Relaxed point defects in Ti7SiN8 (Fm-3m)

Each is one defect in a periodic cell, named by the atoms that it adds and removes. Nearby atoms may have rearranged, and its site needn't be the most stable one. Unless it was free, the lattice is the bulk crystal's, which may come from another functional.

One interstitial S atom (N64SSi8Ti56, net moment 1.4 μB), relaxed in r2SCAN with the lattice free:
129
Lattice="-8.4417 -0.0294 8.4417 0.0309 8.4545 8.4431 -16.854 16.8796 16.854" pbc="T T T"
Ti -2.074 2.134 4.188
Ti -4.221 2.021 6.094
N -4.204 4.246 6.073
Ti -6.296 4.245 6.329
Ti -2.097 4.246 6.331
Si -8.385 4.204 8.425
N -6.498 4.226 8.421
Ti -4.167 4.656 8.401
N -8.417 6.173 8.417
Ti -6.346 6.404 8.428
Ti -2.094 6.374 8.437
Ti -0.146 8.438 8.434
N -4.217 6.709 8.451
N -8.413 4.209 10.387
N -4.204 8.504 10.425
Ti -8.422 2.098 10.543
Ti -6.277 4.25 10.51
N -10.509 6.305 10.536
N -6.304 6.352 10.538
Ti -10.485 8.424 10.545
Ti -6.299 8.465 10.533
N -10.519 10.544 10.528
Ti -8.406 6.311 10.566
Ti -4.194 6.404 10.579
Ti -2.121 8.475 10.57
N -8.403 8.444 10.697
Si -12.647 4.249 12.648
N -10.668 4.202 12.639
Ti -6.332 6.311 12.64
N -8.408 6.477 12.642
N -6.463 8.444 12.637
N -8.403 10.427 12.636
Ti -10.506 10.579 12.639
Ti -6.299 10.566 12.638
N -12.633 10.699 12.638
N -4.175 10.758 12.577
Ti -8.419 4.222 12.653
N -12.644 6.132 12.651
Ti -10.493 6.3 12.664
N -10.322 8.444 12.663
Si -8.424 8.454 12.657
Ti -12.642 8.409 12.822
N -12.625 12.663 14.544
N -8.429 8.444 14.556
Ti -8.43 6.3 14.726
Ti -6.311 8.424 14.719
N -14.74 10.556 14.741
Ti -8.406 10.579 14.74
Ti -14.734 12.661 14.747
Ti -10.51 12.657 14.744
Ti -12.645 6.344 14.769
N -10.53 6.336 14.764
Ti -14.778 8.445 14.796
Ti -10.534 8.448 14.768
N -6.294 10.544 14.752
Ti -12.637 10.602 14.777
N -10.52 10.559 14.754
N -8.389 12.669 14.887
N -12.653 8.486 14.969
Si -12.353 16.593 16.587
N -14.88 12.677 16.849
Ti -12.599 12.667 16.833
Ti -14.773 14.772 16.825
N -12.613 14.884 16.847
N -14.633 8.475 16.879
Si -12.626 8.495 16.86
N -10.735 8.486 16.887
N -12.641 10.422 16.875
Ti -14.751 10.566 16.856
Ti -10.543 10.602 16.871
N -16.785 10.728 16.851
N -8.404 10.699 16.867
N -10.311 12.663 16.858
Ti -10.445 14.718 16.862
N -10.635 16.859 16.85
N -13.338 17.551 17.571
N -16.84 12.657 18.841
Ti -14.71 12.673 18.944
Ti -14.641 16.869 18.875
Ti -16.846 10.536 18.975
N -14.736 10.558 18.97
Ti -12.623 10.566 18.985
N -10.508 10.556 18.973
Ti -10.513 12.661 18.968
Ti -16.85 14.772 18.98
N -14.716 14.783 18.95
Ti -12.592 14.772 19.007
Ti -12.623 18.833 18.991
N -12.616 12.677 19.114
N -16.827 16.888 19.11
N -12.451 16.739 19.392
Si -16.803 16.895 21.036
N -19.095 12.64 21.065
Ti -16.848 12.664 21.082
N -14.607 12.657 21.073
Ti -18.912 14.73 21.055
Ti -14.746 14.772 21.084
N -16.832 14.907 21.066
Ti -21.051 16.882 21.073
N -18.758 16.877 21.052
N -14.877 16.888 21.06
N -16.825 18.849 21.059
Ti -14.721 19.007 21.068
N -16.818 16.877 22.991
Ti -21.07 14.688 23.121
Ti -16.822 14.73 23.146
Ti -18.889 16.894 23.123
N -18.941 14.747 23.174
N -14.727 14.785 23.198
N -18.917 18.997 23.151
Ti -16.809 19.013 23.162
N -21.058 16.83 23.31
N -16.818 21.111 23.314
N -23.6 16.709 25.126
S -20.947 19.382 25.181
Ti -16.839 16.882 25.284
Ti -23.199 18.804 25.299
Ti -18.714 18.901 25.309
N -18.693 21.125 25.292
Si -16.826 21.158 25.293
N -16.829 23.041 25.29
N -23.194 19.007 27.427
Ti -18.949 21.124 27.383
N -18.934 23.24 27.404
N -21.041 21.106 27.586
N -23.007 21.088 29.501
Si -21.045 21.083 29.473
N -21.037 23.053 29.505
N -23.156 23.185 31.597
